Relaxed structures: Pd(111) on Y2SiO5(−111) (X2 oxyorthosilicate structure)

The metal film is strained to fit the substrate, and the learned potential PET-MAD placed it. DFT then relaxed the substrate's upper half and the film's two nearest planes, with the rest of the film rigid.

The substrate's slab alone (40 O, 8 Si and 16 Y atoms), relaxed in r2SCAN+rVV10:
64
Lattice="0.0849 7.9403 0 -9.5375 0 0 0 0 30.5234" pbc="T T F"
O -7.999 5.93 5.5
O -3.49 0.671 5.676
Y -0.515 5.414 5.823
Y -7.879 0.114 6.346
O -2.186 4.026 6.317
O -5.55 6.91 6.27
Si -4.835 0.364 6.511
O -6.074 1.439 6.547
O -0.557 7.296 6.732
O -9.173 1.95 7.126
Y -6.557 5.156 7.059
Y -1.949 1.122 7.151
O -4.619 4.204 7.642
O -9.205 4.611 7.642
Si -2.986 4.218 7.715
O -4.214 0.438 8.06
Si -8.74 3.123 8.179
O -7.638 6.921 8.176
O -7.147 3.366 8.405
O -2.463 5.534 8.537
O -2.709 2.829 8.592
Y -5.153 2.339 9.008
Y -0.366 6.321 9.042
O -1.608 0.215 9.237
O -9.395 2.911 9.652
Si -7.025 7.272 9.664
O -6.86 0.904 9.85
Y -3.55 7.168 9.813
O -5.685 6.387 9.869
Y -1.734 2.018 10.497
O -8.217 6.623 10.564
O -3.86 1.212 10.728
O -5.663 3.31 10.955
O -1.204 5.733 11.054
Y -7.746 2.47 11.176
O -3.724 6.05 11.825
O -2.669 3.578 11.857
Y -5.872 5.274 11.891
O -0.096 1.584 12.039
Si -2.392 5.146 12.003
O -7.893 4.273 12.459
Y -9.06 6.092 12.638
Y -4.352 2.152 12.701
O -6.778 1.659 13.092
O -6.968 6.894 13.172
O -2.35 1.119 13.27
Si -0.756 1.363 13.505
O -1.756 5.51 13.479
O -5.298 4.053 13.631
Si -6.519 0.275 13.98
O -0.213 7.811 14.038
O -4.886 0.275 14.058
Y -7.553 3.36 14.539
O -0.333 2.531 14.566
Y -2.853 7.269 14.61
O -8.865 5.122 14.959
O -3.432 3.04 15.121
Si -4.666 4.121 15.174
Y -1.621 4.372 15.322
O -7.326 0.487 15.371
O -3.85 5.508 15.404
Y -8.901 7.012 15.854
O -6.007 3.819 16.015
O -1.418 6.498 16.172

The strained film alone (48 Pd atoms), relaxed in r2SCAN+rVV10:
48
Lattice="0.0849 7.9403 0 -9.5375 0 0 0 0 30.5234" pbc="T T F"
Pd -7.703 0.261 18.121
Pd -2.934 0.261 18.121
Pd -5.304 1.584 18.121
Pd -0.535 1.584 18.121
Pd -7.674 2.908 18.121
Pd -2.906 2.908 18.121
Pd -5.276 4.231 18.121
Pd -0.507 4.231 18.121
Pd -7.646 5.555 18.121
Pd -2.877 5.555 18.121
Pd -5.248 6.878 18.121
Pd -0.479 6.878 18.121
Pd -9.198 0.242 20.41
Pd -4.429 0.242 20.41
Pd -6.799 1.565 20.41
Pd -2.03 1.565 20.41
Pd -9.169 2.888 20.41
Pd -4.401 2.888 20.41
Pd -6.771 4.212 20.41
Pd -2.002 4.212 20.41
Pd -9.141 5.535 20.41
Pd -4.372 5.535 20.41
Pd -6.743 6.859 20.41
Pd -1.974 6.859 20.41
Pd -5.952 0.225 22.689
Pd -1.183 0.225 22.689
Pd -8.322 1.548 22.689
Pd -3.553 1.548 22.689
Pd -5.923 2.872 22.689
Pd -1.155 2.872 22.689
Pd -8.294 4.195 22.689
Pd -3.525 4.195 22.689
Pd -5.895 5.518 22.689
Pd -1.126 5.518 22.689
Pd -8.265 6.842 22.689
Pd -3.497 6.842 22.689
Pd -7.541 0.225 24.935
Pd -2.773 0.225 24.935
Pd -5.143 1.548 24.935
Pd -0.374 1.548 24.935
Pd -7.513 2.872 24.935
Pd -2.744 2.872 24.935
Pd -5.114 4.195 24.935
Pd -0.346 4.195 24.935
Pd -7.485 5.518 24.935
Pd -2.716 5.518 24.935
Pd -5.086 6.842 24.935
Pd -0.317 6.842 24.935
